Relaxed surfaces of CsYZnTe3 (Cmcm)

Miller indices refer to the conventional cell with roughly a = 4.4 Å, b = 16.8 Å, c = 11.6 Å. A slab's termination, or an adsorbate's site, needn't be the most stable one. Unless it was free, the lattice is the bulk crystal's, which may come from another functional.

A (010) slab (4 Cs, 12 Te, 4 Y and 4 Zn atoms), relaxed in r2SCAN+rVV10:
24
Lattice="4.3851 0 0 0 11.6375 0 0 0 33.3027" pbc="T T F"
Cs 0 8.728 8.555
Te 2.193 6.476 10.437
Te 2.193 10.98 10.437
Te 0 2.909 11.408
Zn 2.193 8.728 11.831
Y 0 0.056 12.503
Y 0 5.763 12.503
Zn 2.193 2.909 13.046
Te 0 8.728 13.441
Te 2.193 0.697 14.534
Te 2.193 5.122 14.534
Cs 2.193 8.728 16.542
Cs 0 2.909 16.761
Te 0 6.516 18.769
Te 0 10.941 18.769
Te 2.193 2.909 19.862
Zn 0 8.728 20.256
Y 2.193 5.875 20.8
Y 2.193 11.581 20.8
Zn 0 2.909 21.471
Te 2.193 8.728 21.895
Te 0 0.658 22.866
Te 0 5.161 22.866
Cs 2.193 2.909 24.747

A (010) slab (4 Cs, 12 Te, 4 Y and 4 Zn atoms), relaxed in r2SCAN+rVV10:
24
Lattice="4.3851 0 0 0 11.6375 0 0 0 32.9183" pbc="T T F"
Cs 0 2.909 8.631
Te 0 6.447 10.181
Te 0 11.009 10.181
Te 2.193 2.909 11.435
Zn 0 8.728 11.471
Y 2.193 5.855 12.257
Y 2.193 11.601 12.257
Zn 0 2.909 13.095
Te 2.193 8.728 13.188
Te 0 0.632 14.362
Te 0 5.186 14.362
Cs 0 8.728 16.33
Cs 2.193 2.909 16.588
Te 2.193 6.451 18.557
Te 2.193 11.005 18.557
Te 0 2.909 19.73
Zn 2.193 8.728 19.823
Y 0 0.036 20.662
Y 0 5.782 20.662
Zn 2.193 2.909 21.448
Te 0 8.728 21.484
Te 2.193 0.629 22.738
Te 2.193 5.19 22.738
Cs 2.193 8.728 24.287

A (130) slab (8 Cs, 24 Te, 8 Y and 8 Zn atoms), relaxed in r2SCAN+rVV10:
48
Lattice="10.6415 0 0 0 11.6375 0 0 0 29.3335" pbc="T T F"
Cs 0.66 8.728 8.609
Zn 7.128 8.728 8.754
Te 8.176 6.44 8.874
Te 8.176 11.016 8.874
Te 4.482 8.728 9.029
Y 5.402 5.855 9.849
Y 5.402 11.601 9.849
Te 2.413 0.627 9.944
Te 5.997 2.909 9.918
Te 2.413 5.192 9.944
Cs 9.908 2.909 9.971
Zn 3.451 2.909 10.752
Zn 4.416 8.728 11.752
Cs 8.672 8.728 12.168
Te 1.781 8.728 12.362
Te 5.54 6.53 12.72
Te 5.54 10.926 12.72
Y 2.509 0.017 12.974
Y 2.509 5.802 12.974
Te 10.199 0.685 13.346
Te 10.199 5.134 13.346
Te 3.299 2.909 13.548
Cs 7.098 2.909 13.532
Zn 0.658 2.909 14.226
Zn 1.652 8.728 15.108
Cs 5.853 8.728 15.801
Te 9.652 8.728 15.785
Te 2.752 6.504 15.988
Te 2.752 10.953 15.988
Y 10.442 5.836 16.36
Y 10.442 11.621 16.36
Te 7.412 0.712 16.613
Te 7.412 5.107 16.613
Te 0.529 2.909 16.971
Cs 4.279 2.909 17.166
Zn 8.536 2.909 17.582
Zn 9.5 8.728 18.581
Te 10.538 6.445 19.389
Cs 3.043 8.728 19.363
Te 6.954 8.728 19.416
Te 10.538 11.011 19.389
Y 7.549 0.036 19.485
Y 7.549 5.783 19.485
Te 8.469 2.909 20.305
Te 4.776 0.621 20.459
Te 4.776 5.197 20.459
Zn 5.823 2.909 20.579
Cs 1.65 2.909 20.724

A (011) slab (6 Cs, 18 Te, 6 Y and 6 Zn atoms), relaxed in r2SCAN+rVV10:
36
Lattice="4.3851 0 0 0 20.38 0 0 0 31.4817" pbc="T T F"
Zn 0 4.626 8.668
Te 2.193 5.993 8.855
Te 0 2.168 9.294
Te 2.193 11.678 10.325
Cs 0 8.487 10.923
Y 2.193 3.554 10.961
Y 0 13.741 11.098
Cs 0 18.804 11.125
Te 2.193 15.767 11.269
Te 0 4.872 12.706
Te 2.193 1.087 12.8
Zn 2.193 11.517 12.941
Zn 0 2.443 13.728
Te 0 12.873 13.946
Te 2.193 9.112 14.013
Te 0 18.534 15.118
Cs 2.193 15.463 15.609
Y 2.193 0.222 15.741
Y 0 10.412 15.741
Cs 2.193 5.36 15.873
Te 0 2.29 16.364
Te 0 7.951 17.536
Te 2.193 11.712 17.469
Zn 0 18.381 17.754
Zn 2.193 9.307 18.541
Te 2.193 19.737 18.682
Te 0 15.951 18.776
Te 2.193 5.057 20.213
Cs 0 2.019 20.356
Y 0 7.083 20.384
Y 2.193 17.27 20.521
Cs 0 12.337 20.559
Te 2.193 9.145 21.157
Te 0 18.656 22.188
Te 2.193 14.831 22.627
Zn 0 16.198 22.814

A (001) slab (4 Cs, 12 Te, 4 Y and 4 Zn atoms), relaxed in r2SCAN+rVV10 with the first 6 atoms held:
24
Lattice="4.3851 0 0 0 16.7305 0 0 0 28.0175" pbc="T T F"
Te 0 0.972 14.009
Cs 2.193 4.087 14.009
Zn 0 7.69 14.009
Te 2.193 9.337 14.009
Cs 0 12.452 14.009
Zn 2.193 16.055 14.009
Te 2.193 7.458 7.969
Cs 0 4.303 8.642
Zn 0 8.7 8.586
Te 2.193 1.745 10.143
Te 0 10.46 10.412
Y 2.193 8.411 11.072
Y 0 0.003 11.196
Te 0 6.331 11.765
Te 2.193 14.636 11.783
Te 0 6.271 16.234
Te 2.193 14.697 16.253
Y 2.193 8.368 16.821
Y 0 0.046 16.945
Te 2.193 2.095 17.606
Te 0 10.11 17.874
Zn 2.193 0.334 19.431
Cs 2.193 12.668 19.376
Te 0 15.823 20.049

A (010) slab (6 Cs, 18 Te, 6 Y and 6 Zn atoms), relaxed in r2SCAN+rVV10 with the first 14 atoms held:
36
Lattice="4.3851 0 0 0 11.6375 0 0 0 41.668" pbc="T T F"
Cs 2.193 8.728 16.555
Cs 0 2.909 16.747
Te 0 6.487 18.773
Te 0 10.969 18.773
Te 2.193 2.909 19.862
Zn 0 8.728 20.159
Y 2.193 0 20.834
Y 2.193 5.819 20.834
Zn 0 2.909 21.509
Te 2.193 8.728 21.806
Te 0 0.668 22.895
Te 0 5.15 22.895
Cs 0 8.728 24.921
Cs 2.193 2.909 25.113
Cs 0 8.728 8.555
Te 2.193 6.476 10.437
Te 2.193 10.98 10.437
Te 0 2.909 11.408
Zn 2.193 8.728 11.831
Y 0 0.056 12.503
Y 0 5.763 12.503
Zn 2.193 2.909 13.046
Te 0 8.728 13.441
Te 2.193 0.697 14.534
Te 2.193 5.122 14.534
Te 2.193 6.516 27.134
Te 2.193 10.941 27.134
Te 0 2.909 28.227
Zn 2.193 8.728 28.622
Y 0 5.875 29.165
Y 0 11.581 29.165
Zn 2.193 2.909 29.837
Te 0 8.728 30.26
Te 2.193 0.658 31.231
Te 2.193 5.161 31.231
Cs 0 2.909 33.113
